Relaxed structures from a DFT study of Ru at the coincidence interface of Mo(110) with β-Si3N4(0001)

They can include metastable forms and reference structures, such as a clean host or a free molecule. Learned potentials proposed many of the starting structures, and made any amorphous part.

A periodic cell (Mo89N64RuSi48), relaxed in r2SCAN with the first 43 atoms held:
202
Lattice="0 7.7175 0 -13.6428 0 0 -1.589 -1.1952 25.0863" pbc="T T T"
Mo -8.42 0.877 0.298
Mo -11.044 1.123 0.42
Mo -5.679 1.087 0.377
Mo -12.134 3.573 0.398
Mo -6.43 3.648 0.365
Mo -1.152 3.65 0.389
Mo -9.145 3.692 0.401
Mo -12.894 6.326 0.419
Mo -1.97 6.362 0.403
Mo -0.095 1.065 0.539
Mo -3.803 3.901 0.468
Mo -4.747 6.328 0.488
Mo -2.956 1.171 0.599
Mo -10.226 6.048 0.669
Mo -7.429 6.262 0.733
N -11.529 1.501 22.033
N -2.222 1.028 22.066
N -6.637 1.457 22.091
Si -14.833 2.458 22.116
N -9.056 4.964 22.099
N -4.761 5.199 22.065
N -13.46 5.405 22.12
Si -10.848 -0.092 22.189
Si -8.401 1.648 22.213
Si -4.013 3.615 22.18
N -2.261 3.849 22.215
Si -1.586 5.47 22.223
Si -7.99 6.339 22.232
N -9.079 0.025 22.329
N -4.514 -0.034 23.431
Si -12.052 2.371 23.426
N -13.751 2.521 23.428
Si -2.784 0.249 23.51
Si -5.623 1.343 23.496
Si -12.49 5.491 23.542
Si -5.175 6.053 23.508
N -11.491 -0.788 23.635
N -8.998 2.539 23.582
N -4.45 2.666 23.573
N -11.335 4.028 23.596
Si -9.538 4.213 23.588
N -6.906 6.341 23.62
N -2.11 6.243 23.74
Mo -10.147 2.356 2.577
Mo -7.404 2.401 2.602
Mo -13.803 4.975 2.603
Mo -11.974 7.516 2.643
Mo -6.494 -0.106 2.716
Mo -12.893 2.391 2.697
Mo -4.696 2.439 2.672
Mo -1.963 2.444 2.656
Mo -11.07 4.908 2.685
Mo -8.306 4.924 2.745
Mo -5.588 4.967 2.722
Mo -2.874 5.01 2.674
Mo -9.241 7.548 2.683
Mo -1.062 7.537 2.669
Mo -3.802 7.556 2.68
Mo -13.786 1.114 4.886
Mo -11.052 1.103 4.899
Mo -8.339 1.11 4.885
Mo -5.593 1.123 4.889
Mo -2.862 1.118 4.899
Mo -11.972 3.663 4.891
Mo -9.235 3.664 4.892
Mo -6.502 3.679 4.909
Mo -3.764 3.695 4.903
Mo -1.047 3.698 4.9
Mo -12.871 6.252 4.886
Mo -10.157 6.252 4.901
Mo -7.42 6.26 4.917
Mo -4.694 6.259 4.908
Mo -1.954 6.263 4.903
Mo -11.966 -0.173 7.122
Mo -9.218 -0.168 7.123
Mo -6.492 -0.173 7.144
Mo -3.76 -0.167 7.132
Mo -1.038 -0.158 7.123
Mo -12.873 2.408 7.125
Mo -10.138 2.397 7.112
Mo -7.399 2.412 7.116
Mo -4.671 2.4 7.104
Mo -1.95 2.408 7.13
Mo -13.775 4.969 7.137
Mo -11.05 4.966 7.122
Mo -8.33 4.975 7.118
Mo -5.576 4.99 7.133
Mo -2.854 4.988 7.129
Mo -11.047 1.137 9.324
Mo -8.298 1.129 9.328
Mo -5.596 1.066 9.313
Mo -9.213 3.69 9.341
Mo -6.504 3.706 9.281
Mo -3.781 3.692 9.317
Mo -12.849 6.257 9.329
Mo -2.861 1.095 9.381
Mo -13.81 1.164 9.385
Mo -11.927 3.665 9.38
Mo -1.042 3.702 9.377
Mo -10.13 6.236 9.356
Mo -7.371 6.246 9.38
Mo -4.663 6.25 9.427
Mo -1.939 6.284 9.365
Mo -12.009 -0.142 11.444
Mo -9.147 -0.139 11.404
Mo -4.685 2.504 11.35
Ru -2.744 4.924 11.395
Mo -7.344 2.438 11.494
Mo -13.52 4.978 11.514
Mo -1.063 -0.237 11.602
Mo -6.411 -0.044 11.649
Mo -3.76 -0.026 11.648
Mo -12.883 2.349 11.582
Mo -10.175 2.351 11.59
Mo -8.274 4.856 11.567
Mo -10.934 5.042 11.615
Mo -5.615 5.039 11.713
Mo -2.046 2.266 11.759
N -2.338 0.68 13.143
N -11.551 1.439 13.347
N -2.347 3.948 13.409
N -6.79 1.358 13.455
Si -4.103 3.622 13.493
N -9.165 5.003 13.519
Si -1.641 5.721 13.459
Si -10.907 -0.275 13.563
Si -8.528 1.626 13.577
Si -14.278 3.313 13.577
N -4.898 5.174 13.579
Si -8.047 6.354 13.596
N -9.177 -0.011 13.66
N -13.686 4.993 13.755
N -4.62 0.018 14.751
Si -2.849 0.219 14.784
Si -5.691 1.422 14.832
N -11.389 3.879 14.841
Si -12.046 2.245 14.856
N -4.576 2.779 14.948
Si -9.638 4.097 14.906
Si -5.324 6.123 14.923
N -13.795 2.464 14.986
N -8.927 2.503 15.013
Si -12.476 5.246 14.989
N -7.065 6.314 15.022
N -2.134 6.359 14.975
N -11.473 6.681 15.012
N -2.317 1.045 16.269
N -11.601 1.42 16.337
N -6.634 1.458 16.341
Si -1.243 2.436 16.334
N -2.289 3.861 16.298
Si -10.88 -0.179 16.42
N -9.126 0.019 16.412
Si -8.395 1.631 16.416
Si -4.06 3.67 16.356
N -9.145 4.92 16.384
N -13.459 5.319 16.432
N -4.811 5.272 16.368
Si -1.583 5.475 16.381
Si -8.079 6.32 16.433
N -4.583 0.014 17.747
Si -2.823 0.204 17.741
Si -5.627 1.436 17.772
Si -12.126 2.279 17.764
N -13.897 2.406 17.78
N -4.555 2.837 17.805
N -11.41 3.89 17.797
Si -9.644 4.077 17.823
Si -12.455 5.311 17.849
Si -5.302 6.119 17.804
N -2.072 6.325 17.821
N -8.875 2.489 17.852
N -7.069 6.295 17.855
N -11.389 6.718 17.865
N -2.295 1.027 19.198
N -11.611 1.448 19.209
N -6.608 1.467 19.229
Si -1.238 2.443 19.22
N -2.281 3.865 19.244
N -4.808 5.259 19.234
Si -10.853 -0.145 19.29
N -9.095 0.032 19.324
Si -8.372 1.641 19.292
Si -4.04 3.669 19.253
N -9.117 4.919 19.26
N -13.445 5.35 19.283
Si -1.574 5.479 19.279
Si -8.051 6.325 19.306
Si -2.805 0.191 20.648
Si -12.107 2.323 20.626
N -13.872 2.448 20.64
N -11.366 -0.96 20.744
N -4.567 0.003 20.679
Si -5.612 1.428 20.662
N -8.867 2.487 20.732
N -4.525 2.811 20.693
N -11.389 3.934 20.717
Si -9.612 4.09 20.708
Si -12.434 5.355 20.704
Si -5.285 6.105 20.675
N -7.043 6.314 20.734
N -2.08 6.305 20.733

A periodic cell (Mo89N64RuSi48), relaxed in r2SCAN with the first 43 atoms held:
202
Lattice="0 7.7175 0 -13.6428 0 0 -1.589 -1.1952 25.0863" pbc="T T T"
Mo -8.42 0.877 0.298
Mo -11.044 1.123 0.42
Mo -5.679 1.087 0.377
Mo -12.134 3.573 0.398
Mo -6.43 3.648 0.365
Mo -1.152 3.65 0.389
Mo -9.145 3.692 0.401
Mo -12.894 6.326 0.419
Mo -1.97 6.362 0.403
Mo -0.095 1.065 0.539
Mo -3.803 3.901 0.468
Mo -4.747 6.328 0.488
Mo -2.956 1.171 0.599
Mo -10.226 6.048 0.669
Mo -7.429 6.262 0.733
N -11.529 1.501 22.033
N -2.222 1.028 22.066
N -6.637 1.457 22.091
Si -14.833 2.458 22.116
N -9.056 4.964 22.099
N -4.761 5.199 22.065
N -13.46 5.405 22.12
Si -10.848 -0.092 22.189
Si -8.401 1.648 22.213
Si -4.013 3.615 22.18
N -2.261 3.849 22.215
Si -1.586 5.47 22.223
Si -7.99 6.339 22.232
N -9.079 0.025 22.329
N -4.514 -0.034 23.431
Si -12.052 2.371 23.426
N -13.751 2.521 23.428
Si -2.784 0.249 23.51
Si -5.623 1.343 23.496
Si -12.49 5.491 23.542
Si -5.175 6.053 23.508
N -11.491 -0.788 23.635
N -8.998 2.539 23.582
N -4.45 2.666 23.573
N -11.335 4.028 23.596
Si -9.538 4.213 23.588
N -6.906 6.341 23.62
N -2.11 6.243 23.74
Mo -10.161 2.358 2.581
Mo -7.414 2.401 2.603
Mo -0.175 4.975 2.607
Mo -11.989 7.516 2.647
Mo -6.506 -0.106 2.72
Mo -12.91 2.393 2.701
Mo -4.707 2.439 2.678
Mo -1.977 2.445 2.662
Mo -11.087 4.911 2.685
Mo -8.319 4.926 2.747
Mo -5.599 4.967 2.726
Mo -2.886 5.011 2.679
Mo -9.255 7.549 2.685
Mo -1.077 7.537 2.674
Mo -3.814 7.555 2.682
Mo -13.816 1.118 4.897
Mo -11.084 1.104 4.9
Mo -8.367 1.111 4.888
Mo -5.614 1.121 4.892
Mo -2.889 1.117 4.913
Mo -12.004 3.666 4.899
Mo -9.266 3.667 4.89
Mo -6.525 3.676 4.911
Mo -3.785 3.693 4.915
Mo -1.076 3.699 4.913
Mo -12.903 6.253 4.891
Mo -10.184 6.253 4.901
Mo -7.443 6.259 4.919
Mo -4.714 6.253 4.918
Mo -1.982 6.263 4.914
Mo -12.008 -0.17 7.125
Mo -9.269 -0.165 7.116
Mo -6.532 -0.175 7.139
Mo -3.789 -0.166 7.148
Mo -1.08 -0.167 7.138
Mo -12.915 2.403 7.143
Mo -10.184 2.398 7.119
Mo -7.435 2.409 7.115
Mo -4.706 2.408 7.122
Mo -1.989 2.415 7.15
Mo -11.097 4.968 7.122
Mo -8.365 4.97 7.115
Mo -5.604 4.981 7.14
Mo -13.818 4.969 7.16
Mo -2.886 4.983 7.169
Mo -5.642 1.049 9.314
Mo -11.108 1.141 9.34
Mo -8.351 1.124 9.322
Mo -9.273 3.68 9.329
Mo -6.554 3.704 9.293
Mo -10.176 6.231 9.345
Mo -7.448 6.237 9.343
Mo -12.899 6.277 9.337
Mo -2.919 1.085 9.366
Mo -13.866 1.172 9.386
Mo -11.973 3.674 9.396
Mo -3.807 3.694 9.391
Mo -1.074 3.688 9.448
Mo -4.741 6.24 9.436
Mo -2.009 6.27 9.439
Mo -9.212 -0.142 11.399
Mo -4.797 2.428 11.374
Mo -12.021 -0.144 11.46
Mo -7.43 2.421 11.483
Mo -13.577 5.034 11.485
Mo -1.041 -0.154 11.566
Mo -6.512 -0.093 11.622
Mo -10.242 2.336 11.62
Ru -12.931 2.384 11.647
Mo -8.346 4.831 11.553
Mo -10.992 5.038 11.584
Mo -5.684 5.05 11.645
Mo -2.878 5.005 11.659
Mo -3.804 -0.1 11.782
Mo -2.262 2.22 11.758
N -2.345 0.657 13.158
N -2.303 3.634 13.338
N -6.781 1.326 13.444
N -11.518 1.421 13.364
Si -14.229 3.303 13.523
Si -4.065 3.503 13.498
N -9.126 4.979 13.521
N -4.633 5.168 13.49
Si -1.357 6.051 13.462
Si -10.899 -0.296 13.571
Si -8.52 1.59 13.577
Si -8.001 6.329 13.565
N -9.163 -0.047 13.654
N -13.642 4.978 13.767
N -4.587 0 14.703
Si -2.825 0.231 14.813
Si -5.689 1.39 14.826
N -11.35 3.85 14.845
Si -12.023 2.223 14.859
Si -9.601 4.071 14.902
Si -5.235 6.08 14.851
N -13.766 2.444 14.954
N -8.904 2.472 15.011
N -4.591 2.755 14.966
Si -12.432 5.207 15.005
N -6.995 6.252 14.981
N -2.023 6.412 14.997
N -11.448 6.653 15.02
N -2.311 1.069 16.28
N -11.573 1.396 16.34
N -6.615 1.421 16.338
Si -1.211 2.445 16.311
N -2.264 3.865 16.278
N -4.762 5.267 16.337
Si -10.847 -0.204 16.421
N -9.086 -0.017 16.395
Si -8.374 1.601 16.413
Si -4.031 3.658 16.353
N -9.104 4.894 16.375
N -13.423 5.285 16.441
Si -1.541 5.471 16.378
Si -8.027 6.285 16.403
N -4.556 0.007 17.731
Si -2.798 0.203 17.743
Si -5.606 1.426 17.769
Si -12.103 2.263 17.762
N -13.875 2.402 17.769
N -8.854 2.467 17.845
N -4.542 2.835 17.802
N -11.381 3.873 17.797
Si -9.615 4.06 17.816
Si -5.273 6.111 17.779
N -7.038 6.275 17.84
N -2.042 6.325 17.815
Si -12.426 5.292 17.858
N -11.361 6.7 17.868
N -2.28 1.026 19.199
N -11.599 1.436 19.212
N -6.592 1.458 19.224
Si -1.222 2.441 19.211
N -2.267 3.862 19.236
N -4.789 5.259 19.223
Si -10.837 -0.155 19.292
N -9.077 0.02 19.317
Si -8.356 1.629 19.29
Si -4.027 3.666 19.25
N -9.095 4.906 19.252
N -13.428 5.341 19.284
Si -1.558 5.476 19.276
Si -8.03 6.314 19.292
Si -2.796 0.189 20.647
Si -12.1 2.32 20.624
N -13.866 2.447 20.639
N -11.356 -0.965 20.747
N -4.558 0.001 20.674
Si -5.604 1.425 20.663
N -8.859 2.481 20.726
N -4.519 2.811 20.691
N -11.38 3.93 20.714
Si -9.602 4.086 20.704
Si -12.426 5.35 20.709
Si -5.276 6.102 20.668
N -7.035 6.309 20.73
N -2.071 6.303 20.729

A periodic cell (Mo89N64RuSi48), relaxed in r2SCAN with the first 43 atoms held:
202
Lattice="0 7.7175 0 -13.6428 0 0 -1.589 -1.1952 25.0863" pbc="T T T"
Mo -8.42 0.877 0.298
Mo -11.044 1.123 0.42
Mo -5.679 1.087 0.377
Mo -12.134 3.573 0.398
Mo -6.43 3.648 0.365
Mo -1.152 3.65 0.389
Mo -9.145 3.692 0.401
Mo -12.894 6.326 0.419
Mo -1.97 6.362 0.403
Mo -0.095 1.065 0.539
Mo -3.803 3.901 0.468
Mo -4.747 6.328 0.488
Mo -2.956 1.171 0.599
Mo -10.226 6.048 0.669
Mo -7.429 6.262 0.733
N -11.529 1.501 22.033
N -2.222 1.028 22.066
N -6.637 1.457 22.091
Si -14.833 2.458 22.116
N -9.056 4.964 22.099
N -4.761 5.199 22.065
N -13.46 5.405 22.12
Si -10.848 -0.092 22.189
Si -8.401 1.648 22.213
Si -4.013 3.615 22.18
N -2.261 3.849 22.215
Si -1.586 5.47 22.223
Si -7.99 6.339 22.232
N -9.079 0.025 22.329
N -4.514 -0.034 23.431
Si -12.052 2.371 23.426
N -13.751 2.521 23.428
Si -2.784 0.249 23.51
Si -5.623 1.343 23.496
Si -12.49 5.491 23.542
Si -5.175 6.053 23.508
N -11.491 -0.788 23.635
N -8.998 2.539 23.582
N -4.45 2.666 23.573
N -11.335 4.028 23.596
Si -9.538 4.213 23.588
N -6.906 6.341 23.62
N -2.11 6.243 23.74
Mo -10.16 2.355 2.579
Mo -7.415 2.398 2.603
Mo -0.176 4.973 2.602
Mo -11.988 7.514 2.644
Mo -6.507 -0.109 2.722
Mo -12.911 2.391 2.696
Mo -4.71 2.436 2.676
Mo -1.98 2.445 2.659
Mo -11.086 4.908 2.682
Mo -8.318 4.922 2.745
Mo -5.6 4.964 2.723
Mo -2.891 5.009 2.677
Mo -9.253 7.546 2.68
Mo -1.08 7.535 2.67
Mo -3.817 7.555 2.68
Mo -13.818 1.114 4.886
Mo -11.081 1.096 4.887
Mo -8.364 1.105 4.886
Mo -5.618 1.119 4.893
Mo -2.895 1.115 4.911
Mo -12.004 3.66 4.889
Mo -9.263 3.659 4.886
Mo -6.524 3.67 4.911
Mo -3.792 3.69 4.913
Mo -1.084 3.695 4.902
Mo -12.906 6.246 4.882
Mo -10.183 6.246 4.895
Mo -7.442 6.252 4.917
Mo -4.719 6.252 4.918
Mo -1.985 6.262 4.908
Mo -12.012 -0.179 7.11
Mo -9.261 -0.174 7.103
Mo -6.531 -0.181 7.147
Mo -3.798 -0.172 7.145
Mo -1.088 -0.176 7.133
Mo -12.919 2.392 7.11
Mo -10.18 2.387 7.105
Mo -7.439 2.404 7.121
Mo -4.714 2.404 7.131
Mo -1.998 2.405 7.137
Mo -13.823 4.966 7.142
Mo -11.091 4.961 7.112
Mo -8.363 4.957 7.11
Mo -5.611 4.974 7.148
Mo -2.901 4.984 7.157
Mo -5.647 1.049 9.32
Mo -11.1 1.117 9.322
Mo -8.355 1.107 9.335
Mo -9.271 3.668 9.334
Mo -6.561 3.698 9.312
Mo -10.166 6.243 9.295
Mo -12.9 6.251 9.321
Mo -2.92 1.089 9.371
Mo -13.853 1.159 9.364
Mo -11.991 3.635 9.354
Mo -3.809 3.692 9.397
Mo -1.104 3.708 9.386
Mo -7.462 6.225 9.356
Mo -4.75 6.239 9.444
Mo -2.02 6.271 9.422
Mo -9.25 -0.19 11.417
Mo -4.781 2.417 11.378
Ru -11.021 5.018 11.36
Mo -1.049 -0.169 11.538
Mo -12.042 -0.105 11.482
Mo -7.441 2.413 11.496
Mo -13.654 4.982 11.468
Mo -6.518 -0.102 11.626
Mo -10.206 2.307 11.596
Mo -12.919 2.394 11.567
Mo -8.361 4.822 11.616
Mo -5.691 5.042 11.649
Mo -2.095 2.279 11.725
Mo -2.875 5.009 11.678
Mo -3.81 -0.061 11.782
N -2.338 0.681 13.133
N -11.55 1.419 13.348
N -2.36 3.643 13.366
N -6.795 1.325 13.451
Si -4.107 3.516 13.502
N -4.651 5.189 13.498
Si -1.325 6.112 13.469
Si -10.9 -0.292 13.571
Si -8.536 1.579 13.588
Si -14.3 3.358 13.587
N -8.948 4.934 13.577
Si -7.95 6.354 13.599
N -9.163 -0.067 13.669
N -13.648 5.003 13.776
N -4.574 0.025 14.7
Si -2.817 0.263 14.803
Si -5.697 1.399 14.832
N -11.329 3.854 14.836
Si -12.024 2.233 14.852
Si -9.574 4.068 14.915
Si -5.218 6.105 14.866
N -13.766 2.475 14.974
N -8.917 2.455 15.025
N -4.615 2.773 14.978
Si -12.418 5.207 14.998
N -6.962 6.305 15.021
N -2.016 6.443 14.998
N -11.434 6.648 15.016
N -2.31 1.09 16.282
N -11.581 1.395 16.334
N -6.617 1.427 16.347
Si -1.21 2.462 16.328
N -2.262 3.882 16.282
N -4.746 5.284 16.346
Si -10.845 -0.202 16.42
N -9.086 -0.018 16.408
Si -8.374 1.597 16.425
Si -4.031 3.671 16.357
N -9.088 4.894 16.388
N -13.415 5.292 16.436
Si -1.534 5.489 16.375
Si -8.017 6.293 16.421
N -4.553 0.018 17.734
Si -2.795 0.215 17.742
Si -5.605 1.435 17.772
Si -12.101 2.265 17.761
N -13.872 2.41 17.779
N -4.541 2.845 17.805
N -11.378 3.875 17.796
Si -9.611 4.061 17.823
Si -5.266 6.121 17.788
N -2.034 6.338 17.815
N -8.856 2.466 17.853
Si -12.424 5.295 17.856
N -7.031 6.28 17.856
N -11.359 6.702 17.868
N -2.28 1.033 19.201
N -11.598 1.437 19.212
N -6.591 1.463 19.228
Si -1.221 2.447 19.218
N -2.264 3.868 19.238
N -4.783 5.266 19.228
Si -10.835 -0.154 19.292
N -9.075 0.021 19.324
Si -8.355 1.63 19.295
Si -4.024 3.672 19.253
N -9.094 4.907 19.258
N -13.426 5.343 19.282
Si -1.555 5.482 19.275
Si -8.029 6.315 19.3
Si -2.796 0.192 20.646
Si -12.099 2.32 20.624
N -13.864 2.449 20.642
N -11.356 -0.965 20.747
N -4.557 0.004 20.676
Si -5.603 1.428 20.665
N -8.86 2.482 20.729
N -4.518 2.813 20.691
N -11.38 3.931 20.715
Si -9.603 4.086 20.706
Si -12.425 5.351 20.708
Si -5.275 6.106 20.671
N -7.033 6.31 20.736
N -2.069 6.306 20.729

A periodic cell (Mo89N64RuSi48), relaxed in r2SCAN with the first 43 atoms held:
202
Lattice="0 7.7175 0 -13.6428 0 0 -1.589 -1.1952 25.0863" pbc="T T T"
Mo -8.42 0.877 0.298
Mo -11.044 1.123 0.42
Mo -5.679 1.087 0.377
Mo -12.134 3.573 0.398
Mo -6.43 3.648 0.365
Mo -1.152 3.65 0.389
Mo -9.145 3.692 0.401
Mo -12.894 6.326 0.419
Mo -1.97 6.362 0.403
Mo -0.095 1.065 0.539
Mo -3.803 3.901 0.468
Mo -4.747 6.328 0.488
Mo -2.956 1.171 0.599
Mo -10.226 6.048 0.669
Mo -7.429 6.262 0.733
N -11.529 1.501 22.033
N -2.222 1.028 22.066
N -6.637 1.457 22.091
Si -14.833 2.458 22.116
N -9.056 4.964 22.099
N -4.761 5.199 22.065
N -13.46 5.405 22.12
Si -10.848 -0.092 22.189
Si -8.401 1.648 22.213
Si -4.013 3.615 22.18
N -2.261 3.849 22.215
Si -1.586 5.47 22.223
Si -7.99 6.339 22.232
N -9.079 0.025 22.329
N -4.514 -0.034 23.431
Si -12.052 2.371 23.426
N -13.751 2.521 23.428
Si -2.784 0.249 23.51
Si -5.623 1.343 23.496
Si -12.49 5.491 23.542
Si -5.175 6.053 23.508
N -11.491 -0.788 23.635
N -8.998 2.539 23.582
N -4.45 2.666 23.573
N -11.335 4.028 23.596
Si -9.538 4.213 23.588
N -6.906 6.341 23.62
N -2.11 6.243 23.74
Mo -10.152 2.358 2.578
Mo -7.406 2.403 2.602
Mo -0.165 4.976 2.604
Mo -11.98 7.517 2.645
Mo -6.497 -0.104 2.718
Mo -12.9 2.394 2.699
Mo -4.699 2.441 2.675
Mo -1.968 2.446 2.659
Mo -11.076 4.911 2.686
Mo -8.31 4.926 2.747
Mo -5.59 4.969 2.725
Mo -2.878 5.012 2.679
Mo -1.068 7.538 2.673
Mo -9.246 7.55 2.682
Mo -3.805 7.557 2.681
Mo -13.797 1.117 4.892
Mo -11.066 1.104 4.9
Mo -8.348 1.114 4.884
Mo -5.599 1.125 4.89
Mo -2.871 1.121 4.91
Mo -11.983 3.668 4.894
Mo -9.245 3.667 4.89
Mo -6.507 3.681 4.911
Mo -3.771 3.698 4.909
Mo -1.06 3.7 4.911
Mo -12.886 6.252 4.892
Mo -10.167 6.254 4.902
Mo -7.425 6.261 4.919
Mo -4.698 6.26 4.916
Mo -1.962 6.266 4.909
Mo -11.984 -0.169 7.131
Mo -9.236 -0.167 7.114
Mo -6.506 -0.164 7.138
Mo -3.768 -0.167 7.135
Mo -1.058 -0.157 7.142
Mo -12.89 2.409 7.133
Mo -10.15 2.397 7.108
Mo -7.412 2.415 7.114
Mo -4.678 2.416 7.121
Mo -1.965 2.417 7.139
Mo -13.787 4.977 7.147
Mo -11.068 4.968 7.121
Mo -8.34 4.978 7.115
Mo -5.577 4.985 7.145
Mo -2.862 4.996 7.158
Mo -11.059 1.128 9.319
Mo -8.313 1.131 9.321
Mo -5.616 1.078 9.309
Mo -9.231 3.684 9.334
Mo -6.518 3.713 9.296
Mo -12.871 6.255 9.343
Mo -2.895 1.108 9.365
Mo -13.83 1.174 9.387
Mo -11.936 3.664 9.383
Mo -3.756 3.717 9.386
Mo -1.059 3.712 9.404
Mo -10.15 6.234 9.354
Mo -7.406 6.251 9.353
Mo -4.706 6.267 9.421
Mo -1.965 6.278 9.426
Mo -4.737 2.456 11.346
Mo -9.166 -0.145 11.402
Mo -12.025 -0.145 11.476
Mo -7.385 2.429 11.504
Mo -13.568 4.925 11.532
Mo -1.034 -0.172 11.572
Mo -6.444 -0.053 11.628
Mo -10.15 2.345 11.586
Mo -12.795 2.379 11.557
Mo -8.297 4.845 11.556
Mo -10.946 5.049 11.61
Mo -5.64 5.067 11.648
Mo -3.754 0.026 11.662
Mo -2.874 5.011 11.665
Ru -2.032 2.268 11.765
N -2.347 0.634 13.129
N -11.553 1.398 13.336
N -2.413 3.67 13.328
N -6.798 1.324 13.459
Si -14.355 3.311 13.545
Si -4.157 3.519 13.505
N -9.165 4.977 13.515
N -4.704 5.178 13.52
Si -1.386 6.065 13.468
Si -10.899 -0.322 13.571
Si -8.534 1.589 13.587
Si -8.029 6.319 13.579
N -9.172 -0.05 13.66
N -13.704 4.972 13.792
N -4.612 0.01 14.749
Si -2.856 0.243 14.805
Si -5.714 1.388 14.845
Si -12.066 2.211 14.836
N -11.385 3.838 14.837
N -13.813 2.437 14.94
Si -9.634 4.065 14.902
Si -5.265 6.096 14.874
N -8.927 2.471 15.018
N -4.634 2.76 14.981
Si -12.465 5.198 15.003
N -7.026 6.258 14.992
N -2.058 6.424 14.999
N -11.47 6.642 15.02
N -2.338 1.075 16.28
N -11.611 1.392 16.325
Si -1.239 2.446 16.315
N -2.289 3.87 16.275
N -4.786 5.271 16.349
Si -10.877 -0.205 16.419
N -9.117 -0.015 16.401
N -6.644 1.419 16.354
Si -8.4 1.601 16.422
Si -4.057 3.662 16.357
N -9.132 4.893 16.374
N -13.448 5.287 16.444
Si -1.567 5.478 16.377
Si -8.056 6.288 16.412
N -4.577 0.009 17.746
Si -2.819 0.207 17.744
Si -5.625 1.427 17.776
Si -12.123 2.263 17.754
N -13.894 2.405 17.766
N -4.559 2.835 17.807
N -11.401 3.873 17.794
Si -9.636 4.061 17.819
Si -5.292 6.113 17.788
N -7.059 6.276 17.843
N -2.06 6.329 17.818
N -8.877 2.468 17.852
Si -12.446 5.293 17.857
N -11.382 6.701 17.869
N -2.292 1.028 19.2
N -11.612 1.437 19.205
N -6.606 1.46 19.232
Si -1.234 2.442 19.212
N -2.278 3.864 19.236
N -4.802 5.259 19.227
Si -10.85 -0.154 19.289
N -9.09 0.021 19.32
Si -8.37 1.63 19.294
Si -4.038 3.667 19.252
N -9.11 4.907 19.254
N -13.44 5.341 19.287
Si -1.57 5.478 19.277
Si -8.044 6.315 19.296
Si -2.802 0.19 20.648
Si -12.106 2.319 20.621
N -13.871 2.447 20.637
N -11.363 -0.964 20.747
N -4.564 0.002 20.679
Si -5.609 1.426 20.664
N -8.866 2.482 20.73
N -4.524 2.811 20.693
N -11.386 3.93 20.714
Si -9.609 4.087 20.706
Si -12.431 5.351 20.707
Si -5.282 6.104 20.67
N -7.041 6.309 20.73
N -2.077 6.304 20.732
